Relaxed point defects in LaCdPO (P4/nmm)

Each is one defect in a periodic cell, named by the atoms that it adds and removes. Nearby atoms may have rearranged, and its site needn't be the most stable one. Unless it was free, the lattice is the bulk crystal's, which may come from another functional.

One O vacancy (Cd16La16O15P16, charge +1, atomic moments summing to 0.4 μB), loosely relaxed in r2SCAN:
63
Lattice="-8.3585 -8.3585 0 8.3585 -8.3585 0 0 -8.3585 9.1356" pbc="T T T"
O -1.043 -15.67 0.016
O -7.277 -9.366 0
O -1.038 -7.311 0.024
O -1.04 -3.132 -0.001
La 0.945 -15.668 1.224
La -3.133 -11.492 1.171
La 1.049 -11.492 1.168
La 5.226 -11.49 1.173
La -3.023 -7.313 1.239
La 1.07 -7.312 1.18
La 5.208 -7.312 1.18
La 1.049 -3.135 1.168
P 3.135 -13.614 2.833
P -5.223 -9.369 2.833
P -1.054 -17.741 2.891
P -5.228 -13.581 2.868
P -1.055 -13.599 2.892
P -1.052 -9.397 2.886
P 3.131 -9.402 2.868
P -1.052 -5.227 2.885
Cd 1.055 -17.749 4.54
Cd 1.054 -13.594 4.54
Cd -5.224 -11.475 4.525
Cd 3.135 -11.509 4.524
Cd -1.044 -19.844 4.577
Cd -5.227 -15.67 4.573
Cd -1.064 -15.672 4.633
Cd 3.14 -15.671 4.569
Cd -3.147 -13.592 4.571
Cd 5.218 -13.588 4.55
Cd -1.044 -11.497 4.577
Cd -3.141 -9.396 4.551
Cd 1.051 -9.398 4.561
Cd 5.21 -9.392 4.572
Cd -1.027 -7.313 4.619
Cd 1.049 -5.227 4.561
P 1.061 -19.846 6.241
P -3.145 -11.492 6.246
P 1.062 -11.496 6.241
P 5.213 -11.492 6.245
P -3.173 -15.671 6.302
P 1.052 -15.671 6.257
P 5.229 -15.671 6.261
P 1.082 -7.312 6.289
La -5.214 -17.865 7.902
La 3.141 -17.744 7.95
La 3.141 -13.6 7.949
La -5.213 -13.479 7.902
La -1.042 -21.937 7.961
La -1.037 -17.758 7.964
La -1.038 -13.581 7.964
La -1.04 -9.401 7.962
O 1.08 -21.973 9.135
O -3.128 -21.936 9.13
O -1.041 -19.849 9.134
O 3.141 -19.848 9.116
O 1.045 -17.762 9.133
O 5.231 -17.763 9.13
O -3.17 -17.723 9.129
O 3.14 -15.672 9.134
O -3.169 -13.615 9.127
O 1.046 -13.579 9.133
O 3.14 -11.496 9.115

One P vacancy (Cd16La16O16P15, charge -3), loosely relaxed in r2SCAN:
63
Lattice="-8.3585 -8.3585 0 8.3585 -8.3585 0 0 -8.3585 9.1356" pbc="T T T"
O -0.956 -15.674 0.032
O -7.256 -9.387 -0.001
O 3.229 -7.314 0.074
La -3.055 -7.311 1.104
La 1.095 -7.314 1.103
La -3.073 -11.461 1.159
La 1.099 -11.505 1.176
La 5.277 -11.52 1.161
La 5.299 -7.315 1.183
La 1.098 -3.119 1.16
La 1.133 -15.669 1.252
P -1.101 -13.45 2.749
P -1.099 -17.894 2.751
P 3.086 -13.516 2.803
P -5.277 -9.473 2.806
P -5.214 -13.621 2.853
P 3.142 -9.361 2.854
P -1.099 -9.332 2.875
P -1.097 -5.294 2.872
Cd -3.062 -17.761 4.494
Cd -0.83 -15.677 4.515
Cd 4.925 -13.842 4.545
Cd -3.058 -13.587 4.496
Cd 1.074 -13.592 4.548
Cd 7.275 -11.582 4.531
Cd -5.227 -11.512 4.527
Cd 3.127 -11.475 4.527
Cd -1.08 -11.407 4.531
Cd 1.036 -9.342 4.494
Cd -3.421 -9.152 4.54
Cd 1.037 -5.285 4.489
Cd 1.078 -17.757 4.56
Cd -5.163 -15.671 4.582
Cd -1.082 -7.31 4.643
P 1.03 -20.004 6.211
P -3.002 -15.673 6.171
Cd 1.491 -15.673 6.232
P -3.146 -11.471 6.189
P 5.213 -11.518 6.189
P 1.028 -11.345 6.211
P 5.263 -15.675 6.33
P 1.115 -7.311 6.257
La -0.98 -21.968 7.948
La -5.185 -17.763 7.93
La -0.958 -17.813 7.864
La -5.182 -13.583 7.933
La -0.954 -13.533 7.864
La -0.976 -9.381 7.949
La 3.233 -17.771 7.963
La 3.234 -13.567 7.969
O -0.96 -15.674 8.994
O -3.061 -21.922 9.125
O 1.101 -21.95 9.134
O 3.179 -19.876 9.096
O -5.174 -19.823 9.101
O -0.986 -19.832 9.074
O 1.095 -17.781 9.111
O 5.296 -17.78 9.12
O -3.058 -17.745 9.075
O -5.165 -15.673 9.104
O -3.055 -13.595 9.074
O 1.096 -13.565 9.112
O -0.993 -11.516 9.075

One P vacancy (Cd16La16O16P15, charge +1), relaxed in r2SCAN:
63
Lattice="-8.3585 -8.3585 0 8.3585 -8.3585 0 0 -8.3585 9.1356" pbc="T T T"
O -3.127 -13.574 0.008
O -5.212 -11.491 0.017
O -1.051 -11.499 0.009
O 3.145 -11.495 0.018
O -3.132 -9.415 0.019
O 5.229 -9.411 0.009
O -3.13 -5.208 0.02
O -1.054 -3.13 0.01
La 1.044 -7.316 1.14
La 1.049 -15.672 1.163
La -3.125 -11.494 1.213
La 1.038 -11.484 1.171
La 5.231 -11.49 1.217
La -3.124 -7.311 1.165
La 5.215 -7.313 1.156
La 1.039 -3.147 1.167
P -1.03 -17.759 2.882
P -5.224 -13.585 2.879
P -1.03 -13.586 2.883
P 3.113 -13.601 2.873
P -5.246 -9.385 2.872
P -1.045 -9.399 2.88
P 3.135 -9.4 2.879
P -1.043 -5.227 2.879
Cd 5.215 -13.593 4.546
Cd -3.145 -9.392 4.547
Cd -1.034 -19.845 4.571
Cd -3.121 -17.754 4.554
Cd 1.046 -17.662 4.585
Cd -5.203 -15.672 4.568
Cd -0.937 -15.674 4.577
Cd 3.034 -15.673 4.572
Cd 1.047 -13.685 4.585
Cd -7.311 -13.571 4.558
Cd -3.121 -13.591 4.556
Cd -5.227 -11.481 4.556
Cd -1.035 -11.499 4.571
Cd 3.133 -11.503 4.556
Cd 1.048 -9.415 4.558
Cd -1.056 -7.313 4.567
P 1.056 -19.76 6.234
P -3.022 -15.673 6.246
P 5.128 -15.672 6.238
P 1.057 -11.585 6.232
P -3.134 -11.491 6.237
P 5.225 -11.494 6.238
P 1.054 -7.313 6.244
La -1.048 -21.938 7.964
La -5.216 -17.765 7.97
La -1.088 -17.804 7.965
La 3.18 -17.808 7.965
La -5.213 -13.579 7.974
La -1.085 -13.542 7.964
La 3.18 -13.539 7.968
La -1.048 -9.404 7.969
O 1.046 -21.928 9.119
O 1.044 -17.746 9.064
O -5.207 -15.673 9.119
O -1.024 -15.674 9.067
O 3.118 -15.674 9.067
O 7.312 -15.671 9.125
O 1.045 -13.602 9.065
O 1.046 -9.415 9.121

One P vacancy (Cd16La16O16P15, charge -1), loosely relaxed in r2SCAN:
63
Lattice="-8.3585 -8.3585 0 8.3585 -8.3585 0 0 -8.3585 9.1356" pbc="T T T"
O -1.024 -15.674 0.031
O 1.052 -13.583 0.006
O 3.146 -11.506 0.011
O -7.314 -9.4 0.005
O 5.245 -9.412 0.016
O -5.233 -7.31 0.023
O -3.145 -5.22 0.011
La 1.029 -11.48 1.144
La 1.045 -7.311 1.115
La 1.052 -3.148 1.14
La 1.051 -15.669 1.248
La -3.13 -11.492 1.174
La 5.233 -11.494 1.198
La -3.151 -7.324 1.18
La 5.24 -7.3 1.181
P -5.254 -13.606 2.833
P -1.115 -13.517 2.788
P -5.181 -9.419 2.831
P -1.019 -9.37 2.834
P 3.134 -9.417 2.844
P -1.049 -5.214 2.846
P -1.015 -17.701 2.939
P 3.084 -13.692 2.975
Cd -3.109 -17.708 4.542
Cd -3.102 -13.637 4.506
Cd -5.201 -11.487 4.505
Cd -1.061 -11.482 4.509
Cd 3.137 -11.528 4.522
Cd 7.313 -11.479 4.539
Cd 1.056 -9.428 4.539
Cd -3.167 -9.316 4.521
Cd -0.99 -7.307 4.53
Cd 3.114 -7.319 4.531
Cd 1.047 -5.201 4.54
Cd 1.114 -17.656 4.61
Cd 0.958 -13.695 4.604
Cd 5.195 -13.668 4.551
Cd -0.895 -15.629 4.952
Cd 2.961 -15.724 5.099
P 1.057 -19.809 6.213
P -3.133 -11.489 6.199
P 1.047 -11.543 6.209
P 5.223 -11.494 6.204
P 1.07 -7.315 6.225
P -3.258 -15.663 6.261
P 5.422 -15.672 6.285
La -1.09 -17.784 7.926
La 3.192 -17.789 7.943
La -1.095 -13.559 7.918
La 3.189 -13.565 7.935
La -1.03 -21.966 7.963
La -5.235 -17.741 7.955
La -5.224 -13.601 7.96
La -1.035 -9.382 7.959
O 1.046 -17.737 9.037
O -1.034 -15.671 9.05
O 1.043 -13.607 9.031
O -1.044 -19.833 9.09
O -3.136 -17.754 9.107
O 3.14 -15.675 9.07
O 5.225 -13.58 9.109
O -1.051 -11.494 9.127
O 3.137 -11.5 9.103

One P vacancy (Cd16La16O16P15, charge -2, atomic moments summing to 0.5 μB), loosely relaxed in r2SCAN:
63
Lattice="-8.3585 -8.3585 0 8.3585 -8.3585 0 0 -8.3585 9.1356" pbc="T T T"
O -0.967 -15.674 0.023
O -3.059 -13.56 0.002
O 5.299 -9.425 0.002
O 3.227 -7.313 0.082
La -3.069 -7.312 1.131
La 1.091 -7.312 1.123
La 1.13 -15.671 1.205
La -3.077 -11.462 1.178
La 1.097 -11.493 1.157
La 5.277 -11.522 1.18
La 5.296 -7.314 1.196
La 1.098 -3.129 1.158
P -1.106 -17.866 2.76
P 3.106 -13.551 2.8
P -1.107 -13.478 2.759
P -5.253 -9.436 2.8
P -5.211 -13.607 2.861
P 3.146 -9.379 2.859
P -1.093 -9.341 2.884
P -1.091 -5.287 2.882
Cd 1.058 -17.756 4.416
Cd 1.057 -13.59 4.412
Cd -3.074 -17.764 4.519
Cd -0.857 -15.673 4.48
Cd -3.072 -13.583 4.521
Cd 7.255 -11.585 4.537
Cd -5.209 -11.492 4.521
Cd 3.148 -11.495 4.521
Cd -1.103 -11.402 4.537
Cd 1.045 -9.374 4.504
Cd 1.045 -5.255 4.503
Cd -5.161 -15.673 4.569
Cd 4.951 -13.843 4.558
Cd -3.407 -9.143 4.558
Cd -1.064 -7.313 4.641
P 1.035 -19.885 6.18
P -2.99 -15.673 6.18
Cd 1.526 -15.67 6.184
P -3.148 -11.467 6.208
P 1.033 -11.463 6.179
P 5.212 -11.52 6.207
P 1.126 -7.313 6.24
P 5.277 -15.673 6.347
La -5.18 -17.769 7.934
La -0.985 -17.805 7.903
La -5.178 -13.578 7.937
La -0.982 -13.543 7.901
La -0.984 -21.965 7.957
La 3.246 -17.765 7.984
La 3.246 -13.577 7.984
La -0.984 -9.383 7.956
O -0.969 -15.674 9.018
O 1.101 -21.939 9.119
O 3.185 -19.872 9.11
O -5.172 -19.831 9.112
O -0.995 -19.832 9.086
O -7.258 -17.761 9.118
O 1.094 -17.768 9.108
O -3.071 -17.749 9.089
O -5.16 -15.674 9.091
O -3.068 -13.593 9.089
O 1.095 -13.572 9.11
O -0.997 -11.515 9.088

One P vacancy (Cd16La16O16P15, charge -4, atomic moments summing to 0.4 μB), loosely relaxed in r2SCAN:
63
Lattice="-8.3585 -8.3585 0 8.3585 -8.3585 0 0 -8.3585 9.1356" pbc="T T T"
O -0.965 -15.674 0.019
O 1.084 -9.44 0.017
O 1.085 -5.186 0.016
O 3.229 -7.315 0.07
La -3.09 -11.472 1.14
La 5.265 -11.509 1.14
La 1.085 -7.313 1.095
La 1.117 -15.673 1.249
La 1.089 -11.514 1.163
La -3.101 -7.313 1.153
La 5.293 -7.312 1.174
La 1.09 -3.113 1.162
P 3.161 -13.471 2.731
P -5.197 -9.516 2.728
P -1.088 -17.865 2.756
P -1.087 -13.479 2.756
P -5.209 -13.624 2.851
P -1.088 -9.356 2.89
P 3.149 -9.363 2.852
P -1.088 -5.271 2.887
Cd -3.055 -17.745 4.497
Cd 1.233 -17.625 4.533
Cd 4.954 -13.818 4.538
Cd 1.228 -13.721 4.534
Cd -3.054 -13.6 4.498
Cd -5.217 -11.509 4.519
Cd -1.025 -11.469 4.532
Cd 3.141 -11.478 4.521
Cd 7.336 -11.516 4.531
Cd 1.04 -9.354 4.497
Cd -3.405 -9.168 4.539
Cd 1.039 -5.274 4.494
Cd -5.188 -15.672 4.577
Cd -0.833 -15.674 4.569
Cd -1.079 -7.313 4.639
P 1.062 -19.985 6.205
P -3.09 -15.673 6.188
P -3.123 -11.474 6.181
P 5.238 -11.513 6.18
P 1.061 -11.362 6.206
P 5.265 -15.672 6.314
P 1.09 -7.313 6.253
Cd 1.296 -15.673 6.385
La -0.986 -21.958 7.943
La -5.191 -17.762 7.926
La -0.968 -17.762 7.891
La 3.198 -17.76 7.932
La -5.191 -13.583 7.928
La -0.968 -13.582 7.89
La 3.198 -13.588 7.932
La -0.986 -9.388 7.939
O 1.092 -21.958 9.131
O -3.077 -21.931 9.096
O 3.171 -19.862 9.073
O -0.994 -19.836 9.069
O 5.281 -17.768 9.096
O -7.266 -17.745 9.129
O -3.081 -17.745 9.073
O -5.188 -15.673 9.108
O -1.026 -15.672 9.11
O -3.081 -13.597 9.073
O -0.995 -11.509 9.07
O 3.172 -11.485 9.072

One interstitial P atom (Cd16La16O16P17, charge +1), loosely relaxed in r2SCAN:
65
Lattice="-8.3585 -8.3585 0 8.3585 -8.3585 0 0 -8.3585 9.1356" pbc="T T T"
O -1.013 -7.329 0.038
O -3.121 -5.238 0.038
O 3.15 -11.604 0.135
O 1.039 -9.435 0.083
O 3.141 -7.317 0.098
O 1.054 -5.206 0.115
O -1.028 -3.141 0.09
O 5.298 -9.446 0.159
La 0.99 -15.672 1.078
La -3.104 -11.514 1.124
La -3.071 -7.375 1.077
La 0.997 -11.539 1.227
La 1.058 -7.322 1.226
La 5.242 -7.28 1.219
La 1.091 -3.144 1.202
La 5.273 -11.564 1.305
P -5.044 -9.683 2.68
P -0.99 -17.725 2.919
P -5.228 -13.596 2.928
P -1.077 -13.552 2.857
P 3.07 -13.445 2.855
P -1.064 -9.42 2.898
P 3.16 -9.437 2.936
P -1.117 -5.216 2.919
Cd 3.23 -15.744 3.641
Cd 1.175 -17.975 4.281
Cd -0.982 -15.672 4.544
Cd 1.037 -13.503 4.532
Cd -1.058 -7.316 4.459
Cd -1.069 -19.866 4.631
Cd -3.106 -17.749 4.607
Cd -5.244 -15.676 4.604
Cd -7.327 -13.566 4.576
Cd -3.097 -13.615 4.58
Cd 5.148 -13.607 4.608
Cd -1.046 -11.499 4.616
Cd -3.128 -9.454 4.575
Cd 1.039 -9.4 4.574
Cd -5.149 -11.572 4.692
Cd 3.138 -11.457 4.714
P 2.562 -16.381 5.936
P 1.052 -19.819 6.245
P 4.758 -15.709 6.187
P 0.897 -7.296 6.242
P -3.125 -15.668 6.268
P -3.093 -11.498 6.326
P 5.246 -11.514 6.291
P 1.022 -11.427 6.297
P 0.818 -15.286 6.433
La -1.042 -21.924 7.935
La -5.222 -17.789 7.953
La -0.976 -17.764 7.957
La -5.204 -13.592 7.998
La 3.103 -13.599 8.006
La -1.03 -13.544 8.036
La -1.051 -9.457 8.014
La 3.217 -17.889 8.229
O -3.088 -17.786 9.045
O 1.02 -21.951 9.105
O -1.013 -19.863 9.106
O -5.228 -15.689 9.119
O 7.282 -15.671 9.087
O 5.232 -13.611 9.11
O 3.14 -11.516 9.098
O 1.037 -9.412 9.13

One interstitial P atom (Cd16La16O16P17, charge +3), loosely relaxed in r2SCAN:
65
Lattice="-8.3585 -8.3585 0 8.3585 -8.3585 0 0 -8.3585 9.1356" pbc="T T T"
O 7.275 -7.365 0.033
O 0.998 -1.084 0.03
O 1.13 -13.788 0.452
O -5.423 -7.246 0.47
P 2.687 -14.045 0.754
La 5.246 -11.475 1.101
La -3.119 -11.483 1.156
La 1.06 -11.26 1.189
La -2.891 -7.303 1.189
La 1.089 -7.271 1.154
La 5.155 -7.332 1.185
La 1.029 -3.202 1.185
La 0.655 -16.056 1.51
P -1.004 -9.369 2.838
P -5.233 -13.591 2.854
P -1.054 -13.63 2.861
P 3.079 -13.622 2.853
P -5.272 -9.41 2.87
P 3.123 -9.408 2.875
P -1.048 -5.232 2.87
P -1.136 -17.851 2.991
Cd -3.103 -13.582 4.449
Cd -3.108 -9.35 4.448
Cd -5.212 -11.461 4.47
Cd -0.992 -11.475 4.469
Cd 1.06 -5.224 4.543
Cd -1.045 -19.907 4.649
Cd -3.185 -17.761 4.634
Cd 1.024 -17.812 4.634
Cd -5.225 -15.66 4.564
Cd 3.117 -15.722 4.579
Cd 0.992 -13.603 4.561
Cd 5.272 -13.595 4.553
Cd 3.118 -11.429 4.597
Cd 1.05 -9.348 4.593
Cd -0.988 -7.297 4.611
Cd -1.089 -15.692 4.656
P -3.053 -11.416 6.121
P 1.057 -15.666 6.237
P 5.226 -15.649 6.2
P 1.062 -11.503 6.206
P 5.186 -11.537 6.248
P 1.074 -19.896 6.276
P -3.176 -15.649 6.282
P 1.091 -7.274 6.317
La -4.874 -13.249 7.437
La -1.027 -17.757 7.906
La 3.163 -17.697 7.881
La -0.969 -13.558 7.883
La 3.17 -13.557 7.923
La -1.065 -9.428 7.892
La -1.04 -21.994 8.041
La -5.271 -17.762 8.045
O 3.148 -19.768 9.004
O -3.037 -13.575 8.998
O -3.102 -21.933 9.12
O -0.977 -19.865 9.13
O -5.208 -19.822 9.125
O 5.235 -17.757 9.094
O -3.138 -17.701 9.131
O 1.051 -17.713 9.082
O -0.988 -15.674 9.085
O 3.154 -15.649 9.104
O 1.075 -13.567 9.103
O -1.032 -11.485 9.096

One interstitial P atom (Cd16La16O16P17, charge -1), loosely relaxed in r2SCAN:
65
Lattice="-8.3585 -8.3585 0 8.3585 -8.3585 0 0 -8.3585 9.1356" pbc="T T T"
O -5.163 -11.459 0.004
O -3.097 -9.374 0.021
O 1.062 -9.371 0.019
O -5.169 -7.291 0
La 1.067 -15.611 1.104
La 5.238 -11.494 1.104
La 5.245 -7.262 1.122
La 1.063 -3.141 1.097
La -3.106 -11.465 1.182
La 1.065 -11.466 1.165
La -3.103 -7.278 1.176
La 1.064 -7.28 1.173
P 3.161 -13.555 2.848
P -5.226 -9.369 2.849
P 3.183 -9.373 2.842
P -1.022 -16.718 2.905
P -5.205 -13.555 2.85
P -1.022 -13.483 2.921
P 7.328 -10.543 2.935
P -1.018 -9.388 2.878
P -1.019 -5.317 2.903
Cd -3.069 -17.729 4.474
Cd 1.025 -17.714 4.477
Cd -5.19 -15.647 4.532
Cd 3.157 -15.645 4.538
Cd -3.123 -13.55 4.521
Cd 1.085 -13.554 4.522
Cd 5.266 -13.548 4.51
Cd -5.22 -11.454 4.523
Cd 3.183 -11.46 4.52
Cd -3.128 -9.381 4.539
Cd 1.095 -9.38 4.542
Cd 1.058 -5.192 4.513
Cd -1.012 -11.439 4.569
Cd -1.015 -7.333 4.572
Cd -1.019 -15.479 5.054
Cd -1.011 -19.957 5.157
P 5.232 -15.646 6.231
P -3.13 -11.466 6.227
P 1.109 -11.465 6.232
P 1.103 -7.288 6.234
P 1.215 -19.83 6.342
P -3.225 -15.638 6.326
P 1.193 -15.634 6.331
P 5.119 -11.481 6.335
La -1.024 -21.915 7.947
La -5.196 -13.564 7.931
La -1.021 -13.554 7.937
La 3.166 -13.548 7.929
La -1.02 -9.372 7.905
La -5.191 -17.732 7.973
La -1.018 -17.727 8.01
La 3.162 -17.728 7.959
O 7.334 -15.615 9.007
O -1.022 -11.489 8.999
O -3.102 -21.894 9.12
O 1.061 -21.891 9.115
O -1.018 -19.818 9.129
O 3.136 -19.829 9.108
O -7.314 -17.731 9.107
O 5.268 -17.73 9.105
O -1.016 -15.647 9.124
O 3.146 -15.635 9.115
O -3.105 -13.577 9.104
O 1.065 -13.579 9.109

One interstitial P atom (Cd16La16O16P17, charge -3), loosely relaxed in r2SCAN:
65
Lattice="-8.3585 -8.3585 0 8.3585 -8.3585 0 0 -8.3585 9.1356" pbc="T T T"
O 1.042 -9.394 0.041
O 5.227 -9.399 0.047
O -1.02 -7.304 0.02
La 1.061 -15.609 1.091
La -3.15 -11.484 1.138
La 1.072 -11.486 1.117
La 5.181 -11.49 1.112
La 5.22 -7.301 1.142
La -3.169 -7.242 1.078
La 1.047 -3.136 1.133
La 1.047 -7.302 1.154
P 3.125 -13.154 2.507
P -0.998 -17.752 2.849
P -5.225 -13.575 2.906
P -0.98 -13.597 2.879
P -5.238 -10.041 2.861
P -1.103 -9.397 2.858
P 3.125 -9.283 2.853
P -1.124 -5.235 2.881
P 3.134 -16.172 3.072
Cd 1.298 -13.571 4.412
Cd 4.97 -13.544 4.412
Cd 1.112 -17.757 4.542
Cd -3.082 -17.703 4.501
Cd -3.081 -13.596 4.521
Cd -1.016 -11.492 4.531
Cd 7.291 -11.493 4.53
Cd 3.132 -11.368 4.509
Cd -3.212 -9.385 4.548
Cd 0.987 -9.338 4.509
Cd 0.994 -5.239 4.512
Cd -5.218 -15.642 4.565
Cd -0.918 -15.637 4.562
Cd -1.173 -7.272 4.573
Cd -5.217 -11.612 4.867
Cd 3.157 -15.33 5.409
P -3.102 -15.668 6.215
P 1.042 -11.453 6.197
P 5.242 -11.44 6.201
P 1.037 -7.304 6.211
P 0.952 -19.916 6.278
P -3.031 -11.548 6.282
P 0.862 -15.895 6.444
P 5.431 -15.894 6.472
La -1.067 -21.946 7.909
La -5.226 -17.765 7.889
La 3.136 -17.723 7.937
La -5.236 -13.554 7.899
La -1.011 -13.591 7.914
La 3.134 -13.534 7.918
La -1.042 -17.763 7.977
La -1.029 -9.408 7.966
O 3.133 -19.788 8.949
O 1.015 -21.914 9.032
O -5.228 -15.65 8.98
O -3.116 -13.552 9.022
O 3.133 -11.484 9.043
O -3.138 -21.928 9.128
O -1.061 -19.858 9.116
O -7.278 -17.76 9.111
O -3.177 -17.753 9.112
O 3.138 -15.653 9.123
O 7.303 -15.654 9.125
O 1.048 -13.574 9.121
O -1.026 -11.512 9.102

One interstitial P atom (Cd16La16O16P17, charge +2, atomic moments summing to 0.5 μB), loosely relaxed in r2SCAN:
65
Lattice="-8.3585 -8.3585 0 8.3585 -8.3585 0 0 -8.3585 9.1356" pbc="T T T"
O -0.961 -11.507 0.022
O -3.145 -9.322 0.024
O 7.256 -7.38 0.037
O 0.981 -1.103 0.032
O 1.059 -13.812 0.268
O -5.453 -7.301 0.282
P 2.608 -14.109 0.642
La -3.118 -11.482 1.14
La 5.211 -11.509 1.131
La 1.072 -11.304 1.191
La -2.941 -7.287 1.191
La 1.082 -7.28 1.172
La 5.157 -7.344 1.187
La 1.019 -3.203 1.186
La 0.665 -16.049 1.494
P 3.046 -13.667 2.719
P -5.234 -13.592 2.848
P -0.994 -9.362 2.833
P -1.03 -13.619 2.852
P 3.148 -9.464 2.921
P -5.263 -9.39 2.858
P -1.104 -5.21 2.919
P -1.123 -17.837 2.99
Cd -3.091 -13.57 4.426
Cd -5.204 -11.449 4.446
Cd -3.103 -9.333 4.433
Cd 1.061 -13.576 4.546
Cd -0.971 -11.471 4.46
Cd 1.049 -5.218 4.531
Cd 1.039 -17.787 4.624
Cd -1.063 -15.672 4.641
Cd 3.147 -15.669 4.573
Cd 1.074 -9.372 4.591
Cd -1.006 -7.284 4.608
Cd 3.14 -7.309 4.55
Cd -1.054 -19.89 4.675
Cd -3.169 -17.764 4.662
Cd 5.193 -13.524 4.684
Cd 3.204 -11.514 4.718
P -3.041 -11.401 6.1
P 1.069 -15.652 6.239
P 5.248 -15.675 6.24
P 1.049 -11.485 6.241
P 1.105 -19.876 6.256
P -3.155 -15.615 6.261
P 1.089 -7.279 6.29
P 5.322 -11.399 6.436
La -4.878 -13.249 7.403
La -1.03 -17.753 7.943
La 3.162 -17.705 7.891
La -0.979 -13.561 7.897
La 3.167 -13.562 7.922
La -1.081 -9.443 7.912
La -1.05 -21.995 8.018
La -5.272 -17.773 8.025
O 3.144 -19.779 8.997
O -3.058 -13.578 8.993
O -3.108 -21.941 9.127
O -5.217 -19.831 9.13
O 5.218 -17.775 9.118
O 1.065 -17.717 9.111
O -0.995 -15.655 9.118
O 3.147 -15.656 9.118
O 1.07 -13.576 9.118
O -1.05 -11.502 9.121

One interstitial P atom (Cd16La16O16P17, charge -2, atomic moments summing to 0.5 μB), loosely relaxed in r2SCAN:
65
Lattice="-8.3585 -8.3585 0 8.3585 -8.3585 0 0 -8.3585 9.1356" pbc="T T T"
O 1.048 -9.389 0.022
O 5.221 -9.392 0.017
O -1.012 -7.301 0.013
La 1.048 -15.608 1.076
La -3.142 -11.482 1.129
La 1.06 -11.486 1.142
La 5.202 -11.488 1.133
La 5.22 -7.292 1.139
La -3.16 -7.243 1.069
La 1.041 -3.127 1.128
La 1.046 -7.291 1.157
P 3.131 -13.236 2.663
P -1.013 -17.758 2.839
P -1.087 -9.401 2.848
P -5.225 -13.571 2.914
P -1.013 -13.58 2.851
P -5.235 -10.067 2.858
P 3.134 -9.315 2.859
P -1.086 -5.217 2.853
P 3.127 -16.201 3.04
Cd 1.196 -13.603 4.449
Cd 1.093 -17.76 4.521
Cd -3.101 -17.73 4.515
Cd -0.981 -15.655 4.504
Cd -3.093 -13.58 4.522
Cd 5.071 -13.599 4.454
Cd -1.021 -11.492 4.532
Cd 7.297 -11.494 4.529
Cd 3.137 -11.407 4.549
Cd -3.19 -9.396 4.524
Cd 1.014 -9.367 4.513
Cd -1.108 -7.294 4.511
Cd 1.007 -5.221 4.518
Cd -5.218 -15.65 4.551
Cd -5.219 -11.603 4.879
Cd 3.141 -15.471 5.383
P -3.103 -15.664 6.209
P 1.039 -11.479 6.208
P 5.248 -11.477 6.211
P 1.033 -7.302 6.203
P 0.961 -19.876 6.293
P -3.038 -11.512 6.294
P 0.849 -15.764 6.384
P 5.43 -15.758 6.399
La -1.061 -21.919 7.923
La -5.229 -17.757 7.886
La -5.232 -13.558 7.904
La -1.015 -13.572 7.925
La 3.133 -13.528 7.93
La -1.043 -17.75 7.973
La 3.131 -17.744 7.982
La -1.032 -9.397 7.96
O 1.032 -21.9 9.05
O 3.133 -19.813 9.031
O -5.229 -15.644 8.981
O -3.127 -13.54 9.043
O 3.133 -11.479 9.037
O -1.044 -19.836 9.121
O -7.288 -17.75 9.096
O -3.171 -17.746 9.095
O 3.136 -15.648 9.114
O 7.293 -15.649 9.108
O 1.053 -13.57 9.121
O 5.214 -13.565 9.126
O -1.038 -11.492 9.104

One interstitial La atom (Cd16La17O16P16, charge +3), loosely relaxed in r2SCAN:
65
Lattice="-8.3585 -8.3585 0 8.3585 -8.3585 0 0 -8.3585 9.1356" pbc="T T T"
O -5.241 -7.314 0.033
O -3.144 -13.544 0.081
O -5.195 -11.488 0.093
O -1.077 -11.485 0.084
O 3.161 -11.498 0.093
O -3.135 -9.425 0.09
O 1.042 -9.413 0.109
O 5.214 -9.441 0.079
O -1.054 -7.312 0.115
O 3.144 -7.314 0.099
O -3.134 -5.2 0.088
O 1.043 -5.21 0.11
O -1.078 -3.139 0.084
La 1.035 -11.543 1.225
La -3.178 -7.311 1.239
La 5.269 -7.313 1.211
La 1.037 -3.083 1.227
La 1.046 -7.311 1.273
La -3.137 -11.49 1.352
La 5.219 -11.495 1.35
La 1.105 -15.666 2.084
P -5.126 -13.5 2.853
P -1.139 -9.492 2.858
P 3.23 -9.482 2.853
P -1.142 -5.131 2.858
P -0.971 -17.702 3.008
P -0.971 -13.636 3.01
P 3.088 -13.624 3.035
P -5.272 -9.355 3.031
Cd 1.048 -9.527 4.35
Cd 1.047 -5.09 4.341
Cd -1.173 -7.311 4.374
Cd 3.286 -7.311 4.377
Cd -1.034 -19.84 4.647
Cd -3.114 -17.754 4.623
Cd -3.112 -13.586 4.624
Cd 5.225 -13.575 4.645
Cd -1.033 -11.497 4.648
Cd -3.135 -9.407 4.642
Cd -5.22 -11.501 4.656
Cd 3.137 -11.479 4.659
Cd 1.055 -17.793 4.822
Cd -1.059 -15.671 4.818
Cd 1.053 -13.546 4.824
Cd 3.179 -15.669 4.854
P 1.06 -7.305 5.592
P 1.054 -19.914 6.335
P -3.186 -15.67 6.335
P 5.304 -15.671 6.334
P -3.127 -11.505 6.309
P 5.232 -11.479 6.309
P 1.055 -11.425 6.336
P 1.053 -15.671 6.443
La -1.265 -21.723 7.963
La -5.019 -17.963 7.973
La -5.021 -13.382 7.975
La -1.266 -9.62 7.96
La -1.021 -17.732 8.081
La 3.099 -17.744 8.08
La -1.019 -13.609 8.081
La 3.101 -13.602 8.082
La -7.342 -15.675 8.24
O 1.044 -21.926 9.113
O 7.273 -15.674 9.088
O 1.046 -9.421 9.114
